Relaxed structures: amorphous SiO2/HfO2 with an oxide layer of 75% W and 25% Cs

Each slab has the added oxide between SiO2 below and HfO2 above. Learned potentials melted, quenched and relaxed it. DFT then relaxed only its middle, for up to 12 steps.

A slab (Cs2Hf24O115Si24W6), relaxed in r2SCAN:
171
Lattice="10.5 0 0 0 10.5 0 0 0 31" pbc="T T F"
O 0.204 5.249 5.476
O 2.096 7.242 5.609
O 9.776 2.42 5.731
O 10 7.893 5.831
O 7.37 8.236 5.814
O 7.091 1.838 5.876
O 4.869 7.239 5.945
O 8.949 10.359 5.94
Si 0.604 6.722 6.096
Si 10.411 3.842 6.313
Si 8.625 1.405 6.362
Si 8.78 8.806 6.413
O 4.255 3.054 6.481
Si 3.409 7.758 6.454
O 3.461 9.398 6.478
Si 6.324 7.329 6.667
Si 5.748 2.313 6.764
O 1.421 3.504 6.896
O 7.015 5.874 6.856
O 9.135 4.276 7.225
O 5.224 0.851 7.285
Si 2.862 2.906 7.402
Si 3.783 0.12 7.509
O 2.651 1.291 7.472
O 6.499 3.457 7.636
Si 7.624 4.631 7.68
O 0.657 6.54 7.714
O 3.221 7.095 7.932
O 8.755 1.414 8.006
O 6.136 8.044 8.13
O 8.639 8.682 8.061
Si 1.826 6.92 8.755
O 3.176 3.6 8.861
Si 7.291 8.768 9.02
O 3.758 9.966 8.97
O 7.843 4.937 9.243
O 7.026 10.352 9.268
Si 8.185 1.001 9.439
O 1.803 5.647 9.729
O 1.804 8.226 9.691
O 7.52 2.337 10.058
Si 2.659 9.541 10.11
O 1.478 0.127 10.234
Si 2.779 4.474 10.212
O 9.409 0.49 10.312
O 7.646 7.921 10.303
Si 7.77 3.888 10.498
O 4.007 5.231 11.018
Si 0.176 0.084 11.197
O 9.153 4.052 11.293
O 2.021 3.604 11.363
O 3.42 9.5 11.548
O 6.592 4.061 11.614
O 5.599 8.14 11.746
Si 7.186 8.36 11.787
Cs 5.195 1.37 11.896
O 10.382 9.163 11.974
O 0.52 1.133 12.349
O 7.653 9.808 12.257
Si 4.02 5.796 12.576
Si 4.331 8.645 12.626
O 3.477 7.291 12.839
O 8.132 7.44 12.759
Si 1.708 4.079 12.926
Si 9.389 4.229 12.89
O 0.331 4.96 12.983
Si 6.554 4.499 13.195
O 5.499 5.708 13.231
O 3.022 4.858 13.409
W 9.225 8.858 13.449
O 9.431 2.821 13.642
O 8.072 4.934 13.576
O 1.539 2.828 13.907
O 4.877 9.475 13.892
O 9.506 0.08 14.064
O 5.994 3.31 14.147
W 0.225 1.496 14.191
O 10.183 7.899 14.497
O 7.691 9.05 14.835
O 1.552 0.527 14.952
O 6.193 0.948 15.249
O 3.876 2.06 15.374
Si 5.454 2.39 15.41
W 6.149 9.529 15.553
O 1.436 4.909 15.664
O 9.944 1.808 15.932
O 5.597 7.871 15.925
Cs 8.735 6.032 16.447
Hf 2.84 0.81 16.546
O 3.486 6.758 16.661
O 4.094 9.843 16.713
O 5.737 3.132 16.832
W 2.189 5.604 17.043
O 6.641 9.768 17.332
O 0.962 0.273 17.424
W 10.194 1.484 17.745
Hf 4.593 8.172 17.805
O 0.33 3.189 17.913
O 0.96 6.551 17.893
O 3.087 1.943 18.186
O 8.565 0.937 18.306
O 2.915 4.456 18.298
Hf 4.761 3.114 18.548
O 6.147 6.932 18.458
O 3.121 8.019 19.225
O 8.255 5.333 19.435
Hf 6.964 10.328 19.384
O 5.672 1.507 19.491
O 5.289 9.153 19.488
O 0.386 1.474 19.644
O 5.46 4.701 19.573
Hf 1.544 3.16 19.68
O 0.157 8.345 19.717
O 7.803 8.302 19.797
O 0.689 4.983 19.931
W 7.091 6.572 19.977
Hf 1.48 6.933 19.974
O 3.42 3.134 20.536
O 8.401 10.486 20.812
Hf 4.151 8.681 21.092
O 8.665 3.178 21.178
Hf 9.582 4.91 21.238
O 3.203 6.537 21.212
Hf 9.512 8.603 21.237
O 3.235 10.369 21.172
Hf 4.598 1.37 21.311
Hf 9.718 1.459 21.31
Hf 4.436 4.874 21.273
O 5.827 6.588 21.431
O 8.414 6.653 21.495
O 0.707 3.108 21.651
O 0.452 6.796 21.748
O 5.777 10.231 21.667
O 5.564 3.182 21.836
O 0.247 10.179 21.817
O 4.574 1.447 23.36
O 9.825 1.448 23.359
O 4.574 4.947 23.362
O 9.824 4.946 23.356
O 4.574 8.446 23.358
O 9.823 8.453 23.358
O 7.103 1.445 23.559
O 1.853 1.451 23.553
O 7.1 4.944 23.555
O 1.852 4.95 23.555
O 7.102 8.448 23.557
O 1.851 8.452 23.55
Hf 0.738 3.2 23.841
Hf 5.987 3.194 23.845
Hf 0.738 6.702 23.839
Hf 5.988 6.696 23.843
Hf 0.735 10.201 23.839
Hf 5.987 10.197 23.844
Hf 3.321 1.448 24.945
Hf 8.575 1.446 24.947
Hf 3.324 4.949 24.946
Hf 8.575 4.945 24.942
Hf 3.321 8.45 24.942
Hf 8.574 8.449 24.945
O 4.618 3.197 25.318
O 9.869 3.2 25.315
O 4.62 6.701 25.318
O 9.87 6.701 25.312
O 4.612 10.197 25.312
O 9.866 10.201 25.314
O 2.176 3.201 25.37
O 7.428 3.197 25.372
O 2.178 6.702 25.365
O 7.43 6.696 25.367
O 2.171 10.201 25.369
O 7.423 10.197 25.377

A slab (Cs2Hf24O115Si24W6), relaxed in r2SCAN:
171
Lattice="10.5 0 0 0 10.5 0 0 0 31" pbc="T T F"
O 7.592 0.254 5.436
O 5.003 0.852 5.426
O 8.409 8.034 5.441
O 2.281 0.068 5.713
O 10.147 10.115 5.662
O 7.334 5.437 5.813
O 4.732 4.597 5.876
O 6.743 2.852 5.982
Si 8.635 9.6 5.964
Si 6.46 1.243 6.096
O 2.041 4.934 6.15
Si 3.574 0.929 6.225
O 3.147 2.494 6.179
O 9.927 5.965 6.246
Si 8.407 6.592 6.272
Si 6.264 4.363 6.431
Si 3.355 4.049 6.564
Si 0.918 10.482 6.611
Si 0.693 5.272 7.017
O 0.814 1.424 7.333
O 8.428 9.501 7.573
O 3.861 0.274 7.7
O 6.341 0.931 7.689
O 0.218 3.897 7.682
O 7.872 6.981 7.764
O 0.94 9.397 7.815
O 5.873 8.886 7.88
O 6.105 4.55 8.063
O 3.555 4.084 8.19
O 1.153 6.205 8.245
Si 7.405 8.448 8.268
Si 5.293 10.36 8.341
Si 0.314 2.493 8.423
O 9.287 2.164 8.816
Si 4.897 4.13 9.104
Si 0.544 9.444 9.398
O 1.184 2.465 9.828
O 5.323 2.766 9.846
Si 0.996 6.603 9.769
O 9.769 10.351 9.834
O 0.142 7.957 9.863
O 7.57 8.406 9.877
O 5.179 10.411 9.929
Si 9.035 1.266 10.135
O 1.875 9.906 10.195
O 4.543 5.128 10.334
O 2.512 6.841 10.282
O 5.151 7.586 10.251
O 7.474 1.371 10.435
O 0.224 5.47 10.601
Si 4.012 6.582 10.768
Si 6.352 2.377 11.047
Si 6.557 7.885 11.022
Si 0.82 2.265 11.44
O 9.745 1.883 11.452
Si 5.237 10.365 11.543
O 6.876 3.766 11.693
O 7.093 6.533 11.75
Si 2.189 10.033 11.79
O 6.27 9.17 12
O 1.647 1.053 12.146
O 5.613 1.359 12.084
O 3.778 10.037 12.114
Si 0.092 5.059 12.168
O 0.93 3.659 12.279
O 3.935 6.894 12.372
Si 7.428 5.087 12.476
O 1.656 8.71 12.544
O 9.034 4.932 12.551
O 0.693 6.281 13.059
W 2.42 7.043 13.47
O 6.787 5.194 13.946
O 2.822 5.428 14.21
Cs 8.955 8.161 14.565
O 2.728 8.007 14.832
O 8.157 0.363 15.027
O 4.719 4.134 15.247
Si 6.339 4.369 15.293
O 7.093 2.987 15.359
Cs 4.269 0.107 15.665
O 5.989 8.031 15.942
O 2.05 3.115 15.954
W 3.034 4.542 16.031
W 8.012 1.519 16.313
O 9.503 2.789 16.263
O 1.903 5.943 16.419
O 9.436 5.638 16.477
O 6.583 5.358 16.591
O 0.272 7.891 16.994
O 1.445 0.683 17.147
O 6.538 1.133 17.174
W 6.425 7.073 17.303
Hf 0.381 2.362 17.548
W 0.252 6.045 17.478
O 9.161 0.795 17.707
O 3.731 4.481 17.689
O 7.973 7.78 17.846
O 2.787 8.414 17.906
Hf 1.13 9.445 17.944
O 0.808 4.362 18.052
O 5.104 7.218 18.48
O 10.208 6.499 19.239
O 10.214 2.324 19.437
O 10.154 9.444 19.454
O 7.493 2.334 19.641
O 2.236 2.524 19.594
Hf 3.316 4.276 19.726
O 2.435 6.173 19.704
Hf 3.498 8.057 19.712
Hf 8.794 0.873 19.813
O 7.331 6.26 19.775
O 7.589 9.592 19.828
O 4.686 9.785 19.764
O 2.15 9.899 19.761
Hf 8.756 7.904 19.912
O 4.7 2.769 20.017
Hf 3.606 0.986 20.251
O 4.928 5.259 20.646
Hf 6.366 2.546 21.176
Hf 0.795 2.68 21.155
Hf 0.922 6.104 21.156
O 5.169 7.715 21.206
Hf 6.149 9.653 21.227
O 10.375 4.448 21.265
W 6.341 6.151 21.26
Hf 0.827 9.602 21.283
O 10.22 0.825 21.392
O 10.217 7.816 21.414
O 5.075 0.893 21.611
O 2.379 4.32 21.594
O 2.324 8.003 21.578
O 7.559 0.848 21.697
O 2.293 0.94 21.739
O 7.183 4.472 21.736
O 7.572 7.788 21.705
O 1.144 2.642 23.327
O 6.393 2.646 23.338
O 1.142 6.146 23.331
O 6.389 6.148 23.344
O 1.14 9.638 23.327
O 6.387 9.641 23.34
O 3.673 2.642 23.528
O 8.92 2.644 23.532
O 3.672 6.142 23.525
O 8.918 6.144 23.532
O 3.669 9.639 23.534
O 8.916 9.639 23.536
Hf 2.56 0.89 23.811
Hf 7.808 0.891 23.822
Hf 2.558 4.391 23.81
Hf 7.806 4.392 23.825
Hf 2.555 7.89 23.813
Hf 7.802 7.892 23.827
Hf 5.143 2.64 24.922
Hf 10.398 2.64 24.916
Hf 5.137 6.141 24.925
Hf 10.393 6.14 24.918
Hf 5.141 9.639 24.925
Hf 10.396 9.638 24.917
O 1.191 0.888 25.281
O 3.996 0.892 25.344
O 6.438 0.893 25.293
O 9.251 0.891 25.345
O 1.191 4.387 25.284
O 3.994 4.394 25.342
O 6.437 4.388 25.299
O 9.25 4.394 25.346
O 1.191 7.893 25.291
O 3.994 7.888 25.344
O 6.437 7.896 25.305
O 9.249 7.888 25.349

A slab (Cs2Hf24O115Si24W6), relaxed in r2SCAN:
171
Lattice="10.5 0 0 0 10.5 0 0 0 31" pbc="T T F"
O 1.678 7.81 5.296
O 2.26 10.498 5.529
O 1.025 2.388 5.739
O 1.518 5.007 5.794
O 9.948 6.637 5.761
O 4.038 8.484 5.948
O 7.526 5.428 6.067
Si 1.042 6.544 6.078
Si 2.509 8.99 6.054
Si 2.102 1.363 6.404
O 3.497 2.172 6.394
O 5.216 6.1 6.429
O 5.747 3.474 6.469
Si 0.705 3.779 6.513
O 9.637 4.157 6.487
O 5.687 0.768 6.554
Si 9.001 5.64 6.616
Si 6.244 4.941 6.915
Si 4.978 2.168 7.008
Si 4.938 7.596 6.957
O 6.199 8.6 7.229
O 2.074 9.091 7.607
O 1.365 6.654 7.677
Si 6.011 10.142 7.695
O 1.629 1.094 7.952
O 0.963 3.523 8.116
O 8.922 6.267 8.107
O 4.189 7.248 8.325
O 7.383 0.137 8.363
O 9.574 1.588 8.412
O 6.573 4.87 8.522
Si 1.471 7.997 8.602
O 4.911 2.234 8.652
O 4.709 10.22 8.721
Si 0.591 2.062 8.756
O 10.448 8.305 9.029
Si 8.236 1.189 9.231
Si 9.545 7.005 9.386
O 7.415 2.555 9.547
Si 4.645 1.021 9.723
Si 7.031 4.091 9.887
Si 3.829 7.154 9.866
O 2.364 7.86 9.951
O 10.473 5.929 10.219
O 0.652 2.057 10.362
O 3.691 5.63 10.391
O 8.402 7.589 10.371
O 8.593 0.4 10.58
O 3.407 1.555 10.63
O 8.327 4.668 10.659
O 4.999 7.889 10.699
O 5.721 0.567 10.856
O 5.862 4.284 10.988
Si 9.673 5.15 11.412
Si 4.539 4.977 11.618
Si 0.408 2.316 11.944
Si 8.505 7.69 11.994
O 10.422 3.882 12.092
Si 8.665 0.207 12.171
Si 3.387 2.162 12.166
O 3.729 3.747 12.272
Si 5.452 7.727 12.258
O 9.137 9.142 12.44
Si 5.633 0.232 12.457
O 9.36 6.373 12.478
O 7.014 7.57 12.534
O 9.815 1.29 12.613
O 4.795 6.256 12.646
O 1.843 2.043 12.652
O 5.078 9.223 12.841
O 7.205 0.417 12.881
O 4.489 1.278 13.008
Cs 1.327 8.582 14.063
O 1.462 0.863 15.26
O 6.057 7.026 15.476
O 4.461 4.602 15.574
O 10.08 6.963 15.825
O 6.801 2.974 15.933
O 3.234 7.077 15.913
O 7.149 0.061 16.192
O 3.854 2.157 16.165
W 4.811 6.262 16.362
W 2.574 0.915 16.578
O 3.339 9.808 16.749
W 5.357 3.291 16.788
Cs 9.741 3.505 16.998
O 0.852 8.898 17.366
W 10.087 7.45 17.478
O 8.624 8.715 17.596
O 5.615 4.926 17.687
Hf 2.658 8.037 17.692
W 7.486 10.181 17.831
O 1.656 1.359 18.027
O 1.295 6.502 18.018
O 4.643 7.11 18.058
O 8.996 6.157 18.19
O 8.547 1.088 18.342
O 5.459 2.327 18.275
O 5.819 10.242 18.58
O 2.802 7.959 19.65
O 10.261 2.282 19.923
O 3.336 2.424 19.865
O 6.986 7.38 19.861
O 10.335 7.602 19.868
O 3.347 10.431 19.947
Hf 5 1.173 20.029
O 7.001 4.837 19.984
O 10.461 5.031 20.035
O 3.402 5.282 19.978
Hf 5.353 6.132 19.96
O 7.845 9.888 19.956
O 10.425 10.396 20.042
Hf 1.67 1.157 20.22
Hf 1.575 6.346 20.242
O 7.076 1.814 20.282
Hf 8.68 6.278 20.264
W 8.824 1.074 20.405
O 5.006 7.724 21.274
Hf 3.424 3.78 21.413
Hf 6.869 8.799 21.376
Hf 3.355 8.973 21.384
Hf 6.916 3.562 21.526
Hf 10.453 3.705 21.513
Hf 10.414 8.912 21.461
O 5.123 2.555 21.591
O 1.656 2.56 21.677
O 5.289 10.266 21.716
O 8.763 2.464 21.795
O 5.234 5.053 21.845
O 1.625 7.758 21.769
O 8.654 7.798 21.756
O 8.689 5.012 21.936
O 1.689 5.063 21.924
O 1.688 10.332 21.88
O 8.831 10.466 21.974
O 3.449 3.929 23.578
O 6.951 3.929 23.579
O 10.451 3.931 23.581
O 3.45 9.18 23.567
O 6.948 9.182 23.568
O 10.451 9.185 23.566
O 3.449 1.206 23.762
O 6.95 1.206 23.765
O 10.45 1.21 23.763
O 3.45 6.453 23.773
O 6.951 6.454 23.771
O 10.451 6.456 23.761
Hf 1.699 0.091 24.049
Hf 5.199 0.09 24.047
Hf 8.7 0.093 24.048
Hf 1.699 5.339 24.062
Hf 5.2 5.339 24.063
Hf 8.701 5.339 24.063
Hf 10.451 7.927 25.148
Hf 3.45 2.672 25.157
Hf 6.95 2.672 25.16
Hf 10.45 2.672 25.161
Hf 3.45 7.928 25.154
Hf 6.951 7.928 25.154
O 1.701 3.965 25.534
O 5.199 3.965 25.532
O 8.699 3.965 25.536
O 1.699 9.218 25.52
O 5.198 9.219 25.521
O 8.697 9.218 25.517
O 1.7 1.522 25.58
O 5.198 1.523 25.578
O 8.7 1.523 25.582
O 1.696 6.778 25.583
O 5.201 6.778 25.586
O 8.704 6.779 25.583

A slab (Cs2Hf24O115Si24W6), relaxed in r2SCAN:
171
Lattice="10.5 0 0 0 10.5 0 0 0 31" pbc="T T F"
O 5.72 2.302 5.437
O 0.426 2.668 5.372
O 3.056 2.138 5.494
O 8.345 2.953 5.524
O 6.562 4.777 6.002
Si 6.883 3.196 6.132
Si 9.728 3.36 6.232
Si 4.426 1.811 6.285
Si 1.737 2.535 6.327
O 4.343 6.039 6.327
O 10.031 4.957 6.357
O 3.531 8.483 6.405
O 1.696 6.511 6.506
O 4.562 0.267 6.661
Si 3.181 6.99 6.907
O 1.871 3.975 7.096
Si 5.746 5.693 7.051
Si 0.891 5.282 7.197
O 1.403 1.349 7.404
O 6.633 6.939 7.539
Si 4.098 9.515 7.528
O 4.299 2.592 7.708
O 6.863 2.815 7.727
O 9.836 2.84 7.787
O 9.449 0.381 8.261
Si 0.095 1.511 8.359
O 5.412 4.876 8.413
O 5.341 8.984 8.417
Si 5.512 3.273 8.527
O 3.284 7.019 8.541
O 7.892 8.933 8.589
O 0.522 5.616 8.736
Si 6.588 8.017 8.743
O 2.936 9.624 8.679
Si 8.572 10.118 9.391
Si 2.939 8.274 9.552
O 0.717 1.66 9.853
O 5.369 2.779 10.034
O 7.549 0.685 10.086
O 6.614 7.292 10.2
O 1.483 8.186 10.206
O 2.05 4.187 10.279
Si 0.662 5.11 10.276
O 9.319 9.367 10.625
Si 1.207 2.862 10.822
O 3.998 8.379 10.751
O 10.325 3.814 10.918
O 6.353 4.853 11.232
O 0.38 6.279 11.372
Si 5.676 3.428 11.483
Si 6.5 6.42 11.578
Si 7.32 0.927 11.675
Si 1.141 7.684 11.702
O 1.986 2.233 12.078
O 6.839 2.425 12.069
Si 9.419 9.579 12.234
O 6.102 10.474 12.161
O 4.319 3.478 12.34
Si 3.97 7.891 12.297
O 8.78 0.611 12.391
O 5.198 6.88 12.413
O 7.819 6.521 12.515
O 2.476 7.295 12.544
O 0.4 8.904 12.497
Si 3.228 2.565 13.122
O 8.531 8.816 13.321
O 4.115 9.161 13.269
Si 5.052 10.449 13.403
O 4.054 1.209 13.489
Cs 8.889 3.641 13.614
Si 8.259 7.318 13.897
O 5.81 4.883 14.314
O 2.553 3.236 14.423
O 0.536 1.557 14.643
O 9.537 6.624 14.62
O 5.994 10.326 14.72
O 7.064 7.457 14.938
O 4.593 7.175 15.36
W 5.873 6.013 15.613
Cs 1.687 8.537 15.711
W 1.331 2.56 15.782
O 0.123 3.965 16.026
O 2.358 5.62 16.023
O 7.609 5.37 16.406
Hf 9.492 5.658 16.423
O 2.693 1.586 16.506
W 6.566 10.443 16.485
O 8.109 0.758 16.701
O 5.417 1.126 17.096
O 4.931 5.225 17.091
O 0.219 1.596 17.221
O 6.344 9.081 17.536
W 3.123 5.456 17.578
O 9.539 9.412 17.642
O 9.872 6.803 17.867
O 2.221 3.899 17.992
Hf 3.68 0.83 18.149
O 2.463 9.841 18.236
W 9.681 0.605 18.272
O 2.566 7.005 18.254
O 8.672 1.826 19.24
Hf 9.382 8.093 19.346
O 7.55 7.173 19.448
O 3.848 2.162 19.529
O 8.414 4.456 19.475
O 0.261 0.063 19.589
O 3.846 5.037 19.605
O 4.634 10.214 19.67
O 4.492 7.618 19.77
Hf 2.722 8.607 19.832
O 7.976 9.818 19.75
O 0.738 2.467 19.857
O 0.805 7.917 19.992
O 0.617 4.869 20.124
Hf 6.176 8.643 20.074
Hf 2.483 3.591 20.165
W 9.697 3.539 20.314
Hf 7.651 5.891 21.115
O 6.223 1.857 21.16
O 9.383 7.053 21.223
Hf 7.859 0.698 21.299
Hf 4.474 1.043 21.306
Hf 4.387 6.077 21.264
Hf 0.838 0.893 21.437
O 9.45 2.117 21.527
Hf 0.853 6.475 21.479
O 2.68 7.24 21.47
O 6.171 7.223 21.522
O 2.427 9.977 21.47
O 2.592 2 21.587
O 6.026 4.768 21.68
O 6.131 9.913 21.717
O 9.338 4.593 21.793
O 2.583 4.778 21.797
O 9.644 10.137 21.817
O 0.814 3.004 23.362
O 4.316 3.005 23.359
O 7.824 3.002 23.363
O 0.814 8.256 23.352
O 4.315 8.257 23.352
O 7.819 8.251 23.354
O 0.814 0.283 23.546
O 4.318 0.283 23.548
O 7.817 0.279 23.543
O 0.812 5.53 23.554
O 4.313 5.529 23.555
O 7.816 5.529 23.555
Hf 2.562 4.415 23.845
Hf 6.064 4.417 23.846
Hf 9.564 4.412 23.849
Hf 2.564 9.668 23.832
Hf 6.066 9.666 23.836
Hf 9.565 9.662 23.832
Hf 0.814 1.747 24.942
Hf 7.817 1.744 24.941
Hf 4.317 1.751 24.941
Hf 0.813 7.004 24.938
Hf 4.312 7.005 24.939
Hf 7.815 7.002 24.941
O 2.566 3.042 25.316
O 6.064 3.043 25.316
O 9.565 3.039 25.324
O 2.561 8.296 25.304
O 6.061 8.297 25.31
O 9.564 8.294 25.31
O 2.564 0.601 25.361
O 6.069 0.601 25.364
O 9.563 0.596 25.362
O 2.562 5.855 25.369
O 6.064 5.857 25.368
O 9.562 5.853 25.371

A slab (Cs2Hf24O115Si24W6), relaxed in r2SCAN:
171
Lattice="10.5 0 0 0 10.5 0 0 0 31" pbc="T T F"
O 8.34 2.939 5.295
O 9.342 5.638 5.535
O 2.795 9.296 5.726
O 4.373 0.968 5.883
O 0.444 3.66 5.894
O 0.24 7.899 5.859
Si 9.357 4.074 5.981
O 2.63 5.498 6
O 7.881 7.636 6.256
O 5.598 9.187 6.306
O 5.832 3.13 6.424
Si 9.432 7.019 6.402
Si 4.148 9.952 6.431
O 2.979 3.093 6.5
Si 1.805 4.212 6.625
O 5.072 6.774 6.593
Si 1.552 8.604 6.598
Si 4.413 2.364 6.732
Si 7.42 2.819 6.704
Si 6.339 7.835 6.87
Si 3.541 6.37 7.048
O 8.438 3.956 7.38
O 2.469 7.542 7.463
O 0.802 9.751 7.462
O 7.462 1.465 7.637
O 9.897 6.681 7.943
O 3.784 10.035 8.023
O 1.189 4.68 8.082
O 4.423 2.023 8.32
O 3.766 5.393 8.323
O 6.7 7.83 8.447
Si 0.62 0.262 8.701
O 9.77 1.144 8.688
O 1.883 1.278 8.702
Si 3.447 0.871 8.885
Si 0.252 5.694 8.943
Si 8.202 1.289 9.091
O 7.997 2.781 9.699
O 9.95 4.58 9.799
Si 4.332 5.048 9.827
Si 6.472 7.373 9.985
O 5.363 6.238 10.082
O 0.8 6.754 10.063
O 0.404 10.218 10.22
O 8.265 0.226 10.341
O 5.029 3.674 10.317
O 3.647 0.503 10.428
O 7.795 6.645 10.547
Si 9.125 3.464 10.621
O 3.131 5.222 10.893
O 5.973 8.555 10.983
Si 9.738 0.55 11.06
O 9.982 2.181 11.197
Si 0.581 7.101 11.643
O 3.588 7.672 11.75
O 6.509 1.888 11.811
Si 5.388 2.948 11.789
O 8.55 4.367 11.836
Si 8.333 5.97 11.921
Si 3.559 0.698 12.03
O 1.079 8.563 12.037
Si 3.053 6.198 12.173
O 9.624 6.856 12.223
Si 4.898 8.519 12.218
O 3.959 2.233 12.365
O 1.495 6.12 12.546
O 9.922 10.49 12.569
O 2.065 0.439 12.653
O 4.516 10.029 12.655
O 5.688 4.195 12.869
Si 0.886 9.85 12.964
O 7.431 6.138 13.235
O 3.797 5.72 13.512
O 5.471 7.705 13.499
W 5.683 5.806 13.814
Cs 7.243 0.698 14.273
Cs 1.67 3.528 14.297
O 0.839 9.428 14.52
O 0.074 1.255 15.468
O 5.846 5.5 15.467
O 7.155 8.653 16.047
W 0.547 10.265 16.222
O 5.587 2.376 16.25
O 2.835 5.373 16.483
O 2.252 9.607 16.706
O 9.635 9.347 16.862
O 2.878 2.474 17.051
O 9.008 6.682 17.149
O 10.324 4.003 17.341
W 4.584 2.417 17.631
W 7.862 8.681 17.602
O 0.891 0.76 17.872
W 9.125 5.166 18.034
O 4.562 0.528 18.123
W 3.019 5.809 18.123
O 4.681 4.211 18.214
O 4.204 7.198 18.183
O 7.564 4.455 18.328
O 7.151 10.15 18.304
O 1.46 6.797 18.428
Hf 1.133 2.744 18.538
O 6.879 7.478 18.519
Hf 2.677 10.294 18.524
O 2.143 4.417 19.141
O 5.636 2.281 19.403
O 9.267 8.73 19.545
O 2.627 1.649 19.555
O 10.147 2.481 19.746
O 9.671 5.712 19.714
O 1.581 9.178 19.843
O 4.144 9.276 19.889
Hf 5.807 0.268 19.988
Hf 5.395 7.46 19.972
Hf 0.386 7.575 19.951
Hf 5.773 4.201 20.123
O 4.191 5.695 20.053
O 6.719 6.009 20.72
O 7.617 0.75 20.778
O 6.607 8.948 20.804
O 7.521 3.643 21.045
Hf 8.997 2.171 21.308
Hf 8.512 9.381 21.315
O 1.814 7.102 21.387
Hf 3.03 1.908 21.543
Hf 8.53 5.45 21.489
Hf 2.904 8.952 21.52
Hf 2.921 5.31 21.57
O 4.764 0.666 21.723
O 2.002 3.642 21.727
O 4.62 3.858 21.791
O 9.562 7.398 21.77
O 2.13 0.253 21.927
O 9.805 0.35 21.926
O 4.444 7.505 21.899
O 9.81 3.986 21.988
O 8.663 2.139 23.541
O 8.664 5.638 23.541
O 8.662 9.14 23.542
O 3.412 2.139 23.551
O 3.413 5.638 23.553
O 3.412 9.14 23.552
O 0.69 2.136 23.742
O 5.938 2.134 23.747
O 0.691 5.636 23.74
O 5.938 5.633 23.745
O 0.689 9.134 23.743
O 5.937 9.134 23.747
Hf 4.824 0.385 24.039
Hf 10.077 0.385 24.027
Hf 4.824 3.884 24.038
Hf 10.076 3.885 24.026
Hf 4.826 7.384 24.037
Hf 10.077 7.384 24.026
Hf 2.159 2.134 25.134
Hf 7.414 2.133 25.128
Hf 2.159 5.634 25.134
Hf 7.413 5.633 25.128
Hf 2.16 9.133 25.135
Hf 7.414 9.133 25.129
O 3.454 0.388 25.511
O 8.707 0.387 25.499
O 3.454 3.884 25.51
O 8.706 3.886 25.497
O 3.454 7.387 25.508
O 8.706 7.386 25.496
O 1.013 0.384 25.555
O 6.267 0.383 25.56
O 1.012 3.885 25.556
O 6.266 3.884 25.559
O 1.012 7.383 25.556
O 6.266 7.383 25.559
